Relaxed structures from a DFT study of B on C's site at the intrinsic stacking fault on (111) in SiC (F-43m)

They can include metastable forms, forms that only their symmetry keeps from distorting, and reference structures, such as a clean host or a free molecule. Many lattices were held, and may come from another functional. Learned potentials proposed many of the starting structures, and made any amorphous part.

A periodic cell with the fault and a point defect at one site (1 B, 131 C and 132 Si atoms, charge -1), relaxed in r2SCAN:
264
Lattice="9.2362 -5.3325 0 0 10.6651 0 0 0 27.6685" pbc="T T T"
C 7.697 -2.668 1.882
C 0 -0.001 1.881
C 3.079 -0.001 1.881
C 6.158 -0.001 1.881
C 1.539 2.665 1.881
C 4.618 2.665 1.882
C 7.697 2.665 1.881
C 0 5.332 1.881
C 3.079 5.332 1.881
C 6.157 5.331 1.881
C 1.539 7.998 1.882
C 4.618 7.997 1.881
Si 1.539 -0.89 2.506
Si 4.618 -0.89 2.505
Si 7.697 -0.89 2.505
Si 0 1.776 2.506
Si 3.079 1.776 2.506
Si 6.157 1.776 2.505
Si 1.539 4.443 2.505
Si 4.618 4.443 2.505
Si 7.697 4.443 2.505
Si 0 7.109 2.505
Si 3.079 7.109 2.505
Si 6.158 7.109 2.505
C 1.54 -0.89 4.393
C 4.618 -0.89 4.393
C 7.697 -0.89 4.393
C 0 1.776 4.393
C 3.079 1.776 4.393
C 6.158 1.776 4.393
C 1.54 4.443 4.393
C 4.618 4.443 4.393
C 7.697 4.443 4.393
C 0 7.109 4.393
C 3.079 7.109 4.393
C 6.158 7.109 4.393
Si 7.697 -4.445 5.019
Si 3.079 -1.779 5.019
Si 6.158 -1.779 5.019
Si 1.54 0.888 5.02
Si 4.618 0.888 5.019
Si 7.697 0.888 5.019
Si 0 3.554 5.019
Si 3.079 3.554 5.019
Si 6.158 3.554 5.019
Si 1.54 6.22 5.019
Si 4.618 6.22 5.019
Si 0 8.887 5.019
C 7.697 -4.445 6.904
C 3.079 -1.779 6.904
C 6.158 -1.778 6.904
C 1.54 0.888 6.904
C 4.618 0.888 6.904
C 7.697 0.888 6.904
C 0 3.554 6.904
C 3.079 3.554 6.904
C 6.158 3.554 6.904
C 1.54 6.22 6.904
C 4.618 6.22 6.904
C 0 8.887 6.904
Si 4.618 -2.667 7.532
Si 7.697 -2.667 7.533
Si 0 -0.001 7.533
Si 3.079 -0.001 7.533
Si 6.158 -0.001 7.533
Si 1.54 2.665 7.533
Si 4.619 2.665 7.533
Si 7.697 2.665 7.533
Si 0 5.332 7.533
Si 3.079 5.332 7.533
Si 6.158 5.332 7.532
Si 1.54 7.998 7.533
C 4.618 -2.667 9.415
C 7.697 -2.667 9.415
C 0 -0.001 9.415
C 3.079 -0.001 9.415
C 6.158 0 9.415
C 1.54 2.666 9.415
C 4.619 2.666 9.415
C 7.697 2.666 9.415
C 0 5.332 9.415
C 3.079 5.332 9.415
C 6.158 5.333 9.415
C 1.54 7.998 9.415
Si 6.157 -3.555 10.046
Si 1.54 -0.889 10.046
Si 4.619 -0.889 10.045
Si 7.697 -0.889 10.046
Si 0 1.777 10.046
Si 3.079 1.777 10.046
Si 6.158 1.777 10.046
Si 1.54 4.444 10.045
Si 4.619 4.444 10.046
Si 7.697 4.443 10.045
Si 0 7.109 10.046
Si 3.079 7.109 10.046
C 6.157 -3.555 11.926
C 1.54 -0.889 11.925
C 4.619 -0.889 11.924
C 7.696 -0.888 11.926
C 0 1.778 11.925
C 3.08 1.778 11.925
C 6.158 1.778 11.926
C 1.54 4.445 11.924
C 4.619 4.444 11.926
C 7.696 4.443 11.924
C 0 7.109 11.926
C 3.079 7.109 11.926
Si 3.08 -1.778 12.562
Si 6.158 -1.777 12.565
Si 1.54 0.889 12.564
Si 4.62 0.888 12.562
Si 7.697 0.889 12.565
Si 0 3.557 12.562
Si 3.079 3.557 12.562
Si 6.158 3.555 12.565
Si 9.235 3.554 12.562
Si 1.54 6.221 12.565
Si 4.618 6.221 12.565
Si 7.696 6.22 12.562
C 3.082 -1.779 14.444
C 1.539 0.889 14.445
C 4.621 0.887 14.444
C 7.697 0.889 14.45
C 0 3.559 14.444
C 3.079 3.559 14.444
C 9.233 3.553 14.444
C 4.618 6.221 14.45
C 7.694 6.22 14.444
C 6.158 -1.777 14.45
C 6.157 3.555 14.45
C 1.54 6.222 14.45
Si 6.158 -3.555 15.088
Si 9.231 -3.552 15.08
Si 4.617 -0.888 15.088
Si 7.697 -0.889 15.088
Si 3.084 1.781 15.08
Si 6.157 1.777 15.088
Si 1.54 4.443 15.088
Si 4.618 4.444 15.088
Si 7.698 4.444 15.088
Si 0 7.11 15.088
Si 3.079 7.111 15.088
Si 1.539 9.771 15.08
C 9.223 -3.547 16.949
C 3.091 1.785 16.949
C 1.539 9.762 16.949
C 6.156 -3.554 16.974
C 4.617 -0.888 16.974
C 7.696 -0.887 16.974
C 6.159 1.778 16.974
C 1.539 4.443 16.974
C 4.619 4.446 16.974
C 7.698 4.445 16.975
C -0.001 7.109 16.974
C 3.079 7.109 16.974
Si 7.701 -4.441 17.609
Si 3.074 -1.775 17.609
Si 6.156 -1.777 17.606
Si 1.539 0.889 17.588
Si 4.614 0.892 17.609
Si 7.697 0.889 17.607
Si 0 3.55 17.609
Si 3.079 3.55 17.609
Si 6.158 3.556 17.606
Si 1.539 6.221 17.606
Si 4.618 6.222 17.607
Si 0.005 8.89 17.609
C 6.159 -1.779 19.49
C 9.224 -1.75 19.492
B 1.539 0.889 19.494
C 4.648 0.886 19.492
C 7.697 0.889 19.492
C 9.219 3.531 19.492
C 3.091 3.582 19.492
C 6.155 3.554 19.49
C 1.539 6.224 19.491
C 4.618 6.221 19.492
C 7.667 6.218 19.492
C 3.096 8.864 19.492
Si 7.702 -2.669 20.111
Si 3.096 -0.01 20.125
Si 6.165 -0.001 20.114
Si 9.233 0.008 20.114
Si 1.539 2.686 20.125
Si 4.613 2.663 20.112
Si 7.692 2.66 20.114
Si 3.082 5.34 20.114
Si 6.149 5.331 20.114
Si 9.219 5.323 20.125
Si 1.539 8.005 20.112
Si 4.623 7.993 20.114
C 4.623 -2.668 22.009
C 7.699 -2.668 22.006
C 3.097 -0.011 22.033
C 6.161 -0.003 22.009
C 1.539 2.687 22.033
C 4.615 2.665 22.006
C 7.692 2.665 22.009
C 0.001 5.337 22.009
C 3.077 5.337 22.009
C 6.154 5.329 22.009
C 9.218 5.322 22.033
C 1.539 8.002 22.006
Si 6.16 -3.557 22.628
Si 1.539 -0.883 22.628
Si 4.622 -0.892 22.639
Si 7.7 -0.89 22.628
Si 0.005 1.775 22.627
Si 3.073 1.774 22.627
Si 6.154 1.775 22.628
Si 1.539 4.449 22.639
Si 4.614 4.442 22.628
Si 7.692 4.441 22.639
Si -0.001 7.114 22.628
Si 3.079 7.114 22.628
C 4.625 -0.893 24.532
C 7.699 -0.89 24.523
C -0.001 1.777 24.526
C 3.079 1.777 24.526
C 6.155 1.775 24.523
C 4.616 4.442 24.522
C 7.69 4.439 24.532
C 1.539 4.451 24.532
C -0.001 7.112 24.523
C 3.079 7.112 24.523
C 6.159 7.108 24.523
C 1.539 9.775 24.526
Si 3.08 -1.776 25.145
Si 6.161 -1.78 25.147
Si 1.539 0.888 25.144
Si 4.617 0.887 25.145
Si 7.697 0.888 25.142
Si 0.002 3.555 25.145
Si 3.077 3.555 25.145
Si 6.154 3.552 25.147
Si 9.235 3.556 25.145
Si 1.539 6.225 25.147
Si 4.618 6.221 25.142
Si 7.697 6.219 25.145
C 3.079 -1.778 27.038
C 6.16 -1.78 27.039
C 1.539 0.888 27.038
C 4.618 0.888 27.038
C 7.697 0.888 27.036
C 0 3.554 27.038
C 3.079 3.554 27.038
C 6.155 3.553 27.039
C 1.539 6.223 27.039
C 4.618 6.22 27.036
C 7.696 6.22 27.038
C -0.001 8.887 27.038
Si 4.619 -2.667 27.659
Si 7.698 -2.668 27.661
Si 0 -0.001 27.659
Si 3.079 -0.001 27.659
Si 6.158 -0.001 27.659
Si 1.539 2.665 27.659
Si 4.617 2.665 27.661
Si 7.696 2.665 27.659
Si 0 5.332 27.659
Si 3.078 5.332 27.659
Si 6.157 5.331 27.659
Si 1.539 7.999 27.661

A periodic cell with the fault and a point defect at one site (1 B, 131 C and 132 Si atoms, charge -1), relaxed in r2SCAN:
264
Lattice="9.2362 -5.3325 0 0 10.6651 0 0 0 27.6685" pbc="T T T"
C 4.622 -2.668 1.883
C 7.699 -2.668 1.88
C 3.097 -0.01 1.905
C 6.161 -0.003 1.883
C 1.539 2.687 1.905
C 4.616 2.665 1.88
C 7.692 2.665 1.883
C 0.001 5.337 1.883
C 3.078 5.337 1.883
C 6.154 5.33 1.883
C 9.218 5.322 1.905
C 1.539 8.002 1.88
Si 6.16 -3.557 2.501
Si 1.539 -0.883 2.5
Si 4.622 -0.891 2.512
Si 7.7 -0.89 2.501
Si 0.005 1.775 2.5
Si 3.074 1.775 2.5
Si 6.155 1.775 2.501
Si 1.539 4.449 2.512
Si 4.615 4.443 2.501
Si 7.693 4.441 2.512
Si -0.001 7.114 2.501
Si 3.079 7.114 2.501
C 6.159 -3.556 4.396
C 1.539 -0.889 4.399
C 4.625 -0.893 4.405
C 7.699 -0.89 4.396
C -0.001 1.778 4.399
C 3.079 1.778 4.399
C 6.156 1.776 4.396
C 4.616 4.443 4.396
C 7.69 4.44 4.405
C 1.539 4.452 4.405
C -0.001 7.112 4.396
C 3.079 7.112 4.396
Si 3.079 -1.776 5.018
Si 6.161 -1.78 5.021
Si 1.539 0.889 5.017
Si 4.617 0.887 5.018
Si 7.697 0.889 5.016
Si 0.001 3.555 5.019
Si 3.077 3.555 5.019
Si 6.154 3.553 5.021
Si 9.235 3.556 5.019
Si 1.539 6.225 5.021
Si 4.618 6.221 5.016
Si 7.697 6.22 5.018
C 7.696 -4.444 6.911
C 3.079 -1.778 6.911
C 6.159 -1.779 6.912
C 1.539 0.889 6.911
C 4.618 0.888 6.911
C 7.696 0.889 6.909
C 0 3.555 6.911
C 3.078 3.555 6.911
C 6.155 3.553 6.912
C 1.539 6.224 6.912
C 4.618 6.221 6.909
C -0.001 8.887 6.911
Si 4.618 -2.667 7.532
Si 7.698 -2.667 7.534
Si 0 0 7.533
Si 3.078 0 7.533
Si 6.157 -0.001 7.532
Si 1.539 2.666 7.533
Si 4.617 2.665 7.534
Si 7.696 2.666 7.532
Si 0 5.333 7.532
Si 3.078 5.333 7.532
Si 6.157 5.332 7.532
Si 1.539 8 7.534
C 4.618 -2.667 9.422
C 7.697 -2.667 9.424
C -0.001 0 9.423
C 3.078 0 9.423
C 6.157 0 9.422
C 1.539 2.666 9.423
C 4.617 2.666 9.424
C 7.696 2.666 9.422
C -0.001 5.333 9.422
C 3.078 5.333 9.422
C 6.157 5.332 9.422
C 1.539 7.999 9.424
Si 6.157 -3.555 10.046
Si 1.539 -0.889 10.047
Si 4.618 -0.889 10.046
Si 7.696 -0.889 10.046
Si 0 1.777 10.047
Si 3.078 1.777 10.047
Si 6.157 1.777 10.046
Si 1.539 4.444 10.046
Si 4.617 4.444 10.046
Si 7.696 4.444 10.046
Si -0.001 7.11 10.046
Si 3.078 7.11 10.046
C 6.157 -3.555 11.933
C 1.539 -0.888 11.934
C 4.618 -0.889 11.933
C 7.697 -0.888 11.933
C 0 1.778 11.934
C 3.078 1.778 11.934
C 6.157 1.778 11.933
C 1.539 4.444 11.933
C 4.618 4.444 11.934
C 7.696 4.444 11.933
C 0 7.11 11.933
C 3.078 7.11 11.933
Si 7.696 -4.444 12.565
Si 3.078 -1.777 12.565
Si 6.157 -1.777 12.564
Si 1.539 0.889 12.565
Si 4.618 0.889 12.565
Si 7.697 0.889 12.565
Si 0 3.555 12.565
Si 3.078 3.555 12.565
Si 6.157 3.555 12.565
Si 1.539 6.222 12.565
Si 4.618 6.222 12.565
Si 0 8.888 12.565
C 7.697 -4.443 14.454
C 3.079 -1.777 14.454
C 6.157 -1.777 14.454
C 1.539 0.889 14.455
C 4.618 0.889 14.454
C 7.697 0.889 14.454
C 0 3.555 14.454
C 3.079 3.555 14.454
C 6.157 3.555 14.454
C 1.539 6.222 14.454
C 4.618 6.222 14.454
C 0 8.888 14.454
Si 6.157 -3.555 15.087
Si 1.539 -0.889 15.087
Si 4.618 -0.888 15.086
Si 7.697 -0.888 15.087
Si 0 1.778 15.087
Si 3.079 1.778 15.087
Si 6.158 1.778 15.087
Si 1.539 4.444 15.086
Si 4.618 4.444 15.087
Si 7.697 4.444 15.086
Si 0 7.11 15.087
Si 3.079 7.11 15.087
C 6.157 -3.554 16.974
C 1.539 -0.889 16.974
C 4.618 -0.888 16.973
C 7.696 -0.888 16.974
C 0 1.778 16.974
C 3.079 1.778 16.974
C 6.158 1.778 16.974
C 1.539 4.444 16.973
C 4.619 4.444 16.974
C 7.698 4.445 16.973
C 0 7.11 16.974
C 3.079 7.11 16.974
Si 7.697 -4.443 17.604
Si 3.079 -1.777 17.604
Si 6.156 -1.776 17.604
Si 1.54 0.889 17.604
Si 4.618 0.889 17.604
Si 7.697 0.889 17.605
Si 0 3.556 17.604
Si 3.079 3.556 17.604
Si 6.159 3.556 17.604
Si 1.539 6.22 17.604
Si 4.618 6.222 17.605
Si 0 8.888 17.604
C 7.697 -4.443 19.484
C 3.079 -1.778 19.484
C 6.155 -1.776 19.483
C 1.54 0.889 19.484
C 4.619 0.89 19.484
C 7.697 0.889 19.486
C -0.001 3.556 19.484
C 3.08 3.555 19.484
C 6.16 3.557 19.483
C 1.54 6.219 19.483
C 4.618 6.222 19.486
C 0.001 8.887 19.484
Si 4.617 -2.665 20.12
Si 7.694 -2.664 20.115
Si 0 0 20.117
Si 3.079 0 20.117
Si 6.157 0.001 20.12
Si 1.54 2.667 20.118
Si 4.621 2.669 20.115
Si 7.698 2.667 20.12
Si 0 5.332 20.12
Si 3.079 5.332 20.12
Si 6.159 5.334 20.12
Si 1.54 7.996 20.115
C 4.617 -2.665 22.001
C 7.691 -2.662 21.99
C 0 0 21.995
C 3.079 0 21.995
C 6.156 0.002 22
C 1.54 2.667 21.995
C 4.624 2.67 21.99
C 7.699 2.667 22
C 0 5.331 22
C 3.079 5.331 22
C 6.159 5.334 22
C 1.54 7.993 21.99
Si 6.157 -3.553 22.633
Si 9.23 -3.551 22.626
Si 4.616 -0.887 22.635
Si 7.695 -0.889 22.633
Si 3.085 1.782 22.626
Si 6.159 1.78 22.633
Si 1.54 4.441 22.635
Si 4.621 4.444 22.633
Si 7.7 4.446 22.635
Si 0.002 7.109 22.633
Si 3.078 7.109 22.633
Si 1.54 9.769 22.626
C 6.156 -3.553 24.514
C 9.222 -3.546 24.488
C 4.616 -0.887 24.516
C 7.695 -0.887 24.514
C 3.093 1.786 24.488
C 6.16 1.78 24.514
C 1.54 4.442 24.516
C 4.621 4.445 24.514
C 7.699 4.445 24.516
C 0.001 7.108 24.514
C 3.079 7.108 24.514
C 1.54 9.761 24.488
Si 7.701 -4.44 25.15
Si 3.074 -1.776 25.15
Si 6.156 -1.776 25.148
Si 9.235 -1.782 25.15
Si 1.54 0.889 25.124
Si 4.615 0.893 25.15
Si 7.697 0.889 25.148
Si 3.08 3.55 25.149
Si 6.16 3.557 25.148
Si 1.54 6.22 25.148
Si 4.618 6.222 25.148
Si 0.005 8.889 25.149
C 6.16 -1.778 27.034
C 9.224 -1.75 27.034
B 1.54 0.889 27.032
C 4.648 0.886 27.034
C 7.697 0.889 27.034
C 9.219 3.531 27.034
C 3.091 3.583 27.034
C 6.156 3.554 27.034
C 1.54 6.224 27.034
C 4.618 6.222 27.034
C 7.667 6.219 27.034
C 3.096 8.863 27.034
Si 7.702 -2.669 27.653
Si 3.096 -0.01 27.665
Si 6.166 -0.001 27.656
Si 9.233 0.008 27.656
Si 1.539 2.686 27.665
Si 4.613 2.664 27.653
Si 7.692 2.66 27.656
Si 3.082 5.34 27.656
Si 6.15 5.332 27.656
Si 9.219 5.323 27.665
Si 1.54 8.005 27.653
Si 4.623 7.993 27.656

A periodic cell with the fault and a point defect at one site (1 B, 131 C and 132 Si atoms, charge -1), relaxed in r2SCAN:
264
Lattice="9.2362 -5.3325 0 0 10.6651 0 0 0 27.6685" pbc="T T T"
C 4.62 -2.668 1.879
C 7.685 -2.64 1.88
B 0.001 -0.001 1.878
C 3.109 -0.003 1.88
C 6.158 -0.001 1.88
C 7.68 2.641 1.88
C 1.552 2.693 1.88
C 4.617 2.665 1.879
C 0.001 5.334 1.879
C 3.079 5.332 1.88
C 6.128 5.329 1.88
C 1.557 7.974 1.88
Si 6.163 -3.558 2.499
Si 1.557 -0.899 2.511
Si 4.627 -0.89 2.501
Si 7.694 -0.882 2.501
Si 0 1.797 2.511
Si 3.074 1.774 2.499
Si 6.153 1.771 2.501
Si 4.611 4.442 2.501
Si 7.68 4.433 2.511
Si 1.543 4.451 2.501
Si 0.001 7.115 2.499
Si 3.084 7.103 2.501
C 6.16 -3.557 4.393
C 1.558 -0.899 4.419
C 4.622 -0.892 4.396
C 7.698 -0.884 4.396
C 0 1.798 4.419
C 3.077 1.776 4.393
C 6.153 1.776 4.396
C 1.539 4.448 4.396
C 4.615 4.44 4.396
C 7.679 4.433 4.419
C 0 7.113 4.393
C 3.084 7.108 4.396
Si 7.702 -4.447 5.014
Si 3.083 -1.78 5.026
Si 6.161 -1.779 5.015
Si 1.535 0.885 5.014
Si 4.616 0.886 5.015
Si 7.697 0.892 5.015
Si 0.001 3.56 5.026
Si 3.076 3.553 5.015
Si 6.154 3.552 5.026
Si 1.54 6.225 5.015
Si 4.621 6.219 5.015
Si 0 8.893 5.014
C 7.697 -4.444 6.913
C 3.086 -1.782 6.919
C 6.16 -1.778 6.91
C 1.54 0.889 6.913
C 4.617 0.887 6.91
C 7.697 0.891 6.91
C 0 3.563 6.919
C 3.077 3.554 6.91
C 6.151 3.551 6.919
C 1.54 6.223 6.91
C 4.62 6.22 6.91
C 0 8.887 6.913
Si 4.622 -2.668 7.535
Si 7.699 -2.666 7.532
Si 0 0 7.531
Si 3.078 -0.002 7.532
Si 6.158 0 7.53
Si 1.538 2.666 7.532
Si 4.615 2.664 7.535
Si 7.696 2.668 7.532
Si 0 5.336 7.535
Si 3.079 5.332 7.53
Si 6.159 5.331 7.532
Si 1.541 8 7.532
C 4.621 -2.667 9.426
C 7.697 -2.666 9.425
C 0 0 9.425
C 3.079 0 9.425
C 6.158 0 9.423
C 1.539 2.667 9.425
C 4.616 2.665 9.426
C 7.697 2.666 9.425
C 0 5.335 9.426
C 3.079 5.333 9.423
C 6.158 5.332 9.425
C 1.54 7.999 9.425
Si 6.159 -3.555 10.047
Si 1.539 -0.888 10.046
Si 4.619 -0.889 10.046
Si 7.697 -0.888 10.046
Si 0 1.778 10.046
Si 3.078 1.777 10.047
Si 6.157 1.778 10.046
Si 1.539 4.445 10.046
Si 4.618 4.444 10.046
Si 7.697 4.444 10.046
Si 0 7.111 10.047
Si 3.08 7.11 10.046
C 6.158 -3.555 11.937
C 1.539 -0.888 11.936
C 4.618 -0.889 11.935
C 7.697 -0.888 11.936
C 0 1.778 11.936
C 3.078 1.778 11.937
C 6.157 1.778 11.936
C 1.54 4.444 11.936
C 4.618 4.444 11.936
C 7.697 4.444 11.936
C 0 7.111 11.937
C 3.079 7.11 11.936
Si 7.697 -4.444 12.565
Si 3.079 -1.777 12.564
Si 6.158 -1.777 12.565
Si 1.539 0.889 12.565
Si 4.618 0.889 12.565
Si 7.697 0.889 12.564
Si 0 3.556 12.564
Si 3.079 3.555 12.565
Si 6.158 3.555 12.564
Si 1.54 6.222 12.565
Si 4.618 6.222 12.564
Si 0 8.888 12.565
C 7.697 -4.444 14.456
C 3.079 -1.777 14.456
C 6.158 -1.777 14.456
C 1.54 0.889 14.457
C 4.618 0.889 14.456
C 7.697 0.889 14.456
C 0 3.555 14.456
C 3.079 3.555 14.456
C 6.158 3.555 14.456
C 1.54 6.221 14.456
C 4.618 6.221 14.456
C 0 8.888 14.457
Si 6.158 -3.555 15.086
Si 1.54 -0.889 15.086
Si 4.618 -0.889 15.086
Si 7.697 -0.889 15.086
Si 0 1.778 15.086
Si 3.079 1.778 15.086
Si 6.158 1.778 15.086
Si 1.54 4.444 15.086
Si 4.618 4.444 15.086
Si 7.697 4.444 15.086
Si 0 7.11 15.086
Si 3.079 7.11 15.086
C 6.158 -3.555 16.976
C 1.54 -0.889 16.976
C 4.619 -0.889 16.976
C 7.697 -0.889 16.976
C 0.001 1.777 16.976
C 3.08 1.777 16.976
C 6.158 1.777 16.976
C 1.54 4.443 16.976
C 4.619 4.444 16.976
C 7.698 4.444 16.976
C 0.001 7.11 16.976
C 3.079 7.11 16.976
Si 7.698 -4.444 17.604
Si 3.079 -1.778 17.603
Si 6.158 -1.778 17.604
Si 1.54 0.889 17.604
Si 4.619 0.889 17.604
Si 7.697 0.888 17.604
Si 0.001 3.554 17.603
Si 3.08 3.555 17.604
Si 6.158 3.555 17.603
Si 1.54 6.221 17.604
Si 4.619 6.221 17.604
Si 0.001 8.887 17.604
C 7.698 -4.444 19.486
C 3.079 -1.778 19.485
C 6.158 -1.778 19.486
C 1.541 0.888 19.486
C 4.62 0.889 19.486
C 7.698 0.888 19.486
C 0.001 3.554 19.485
C 3.08 3.555 19.486
C 6.159 3.555 19.485
C 1.54 6.22 19.486
C 4.619 6.221 19.486
C 0.001 8.887 19.486
Si 4.618 -2.666 20.117
Si 7.698 -2.667 20.117
Si 0.001 -0.001 20.118
Si 3.08 0 20.117
Si 6.158 -0.001 20.119
Si 1.541 2.666 20.117
Si 4.62 2.667 20.117
Si 7.698 2.666 20.117
Si 0.001 5.331 20.117
Si 3.08 5.332 20.119
Si 6.158 5.332 20.117
Si 1.54 7.998 20.117
C 4.617 -2.665 21.997
C 7.697 -2.667 21.998
C 0.001 -0.001 21.998
C 3.08 0 21.998
C 6.158 -0.001 22.001
C 1.541 2.666 21.998
C 4.622 2.667 21.997
C 7.698 2.665 21.998
C 0.001 5.329 21.997
C 3.08 5.332 22.001
C 6.158 5.333 21.998
C 1.54 7.998 21.998
Si 6.155 -3.554 22.629
Si 1.541 -0.89 22.631
Si 4.618 -0.889 22.633
Si 7.698 -0.891 22.633
Si 0.001 1.777 22.631
Si 3.083 1.779 22.629
Si 6.16 1.778 22.633
Si 1.54 4.442 22.633
Si 4.62 4.444 22.633
Si 7.698 4.443 22.631
Si 0.001 7.106 22.629
Si 3.079 7.11 22.633
C 6.153 -3.552 24.504
C 1.541 -0.89 24.509
C 4.618 -0.888 24.514
C 7.697 -0.891 24.514
C 0.001 1.777 24.509
C 3.086 1.78 24.504
C 6.16 1.777 24.514
C 1.541 4.441 24.514
C 4.62 4.444 24.514
C 7.698 4.443 24.509
C 0.001 7.103 24.504
C 3.078 7.11 24.514
Si 7.691 -4.441 25.14
Si 3.077 -1.777 25.149
Si 6.156 -1.779 25.147
Si 1.547 0.892 25.14
Si 4.62 0.89 25.147
Si 7.699 0.887 25.147
Si 0.001 3.551 25.149
Si 3.082 3.554 25.147
Si 6.161 3.556 25.149
Si 1.539 6.219 25.147
Si 4.618 6.222 25.147
Si 0.001 8.879 25.14
C 7.683 -4.436 27.002
C 3.077 -1.777 27.031
C 6.156 -1.777 27.029
C 1.554 0.896 27.002
C 4.621 0.89 27.029
C 7.698 0.885 27.029
C 0.001 3.552 27.031
C 3.082 3.556 27.029
C 6.16 3.555 27.031
C 1.54 6.218 27.029
C 4.617 6.222 27.029
C 0.001 8.871 27.002
Si 0.001 -0.001 27.638
Si 4.617 -2.666 27.662
Si 7.696 -2.672 27.664
Si 3.076 0.003 27.664
Si 6.158 -0.001 27.662
Si 1.542 2.66 27.664
Si 4.621 2.667 27.662
Si 7.703 2.667 27.664
Si 0.001 5.33 27.662
Si 3.079 5.332 27.662
Si 6.162 5.336 27.664
Si 1.535 7.999 27.664
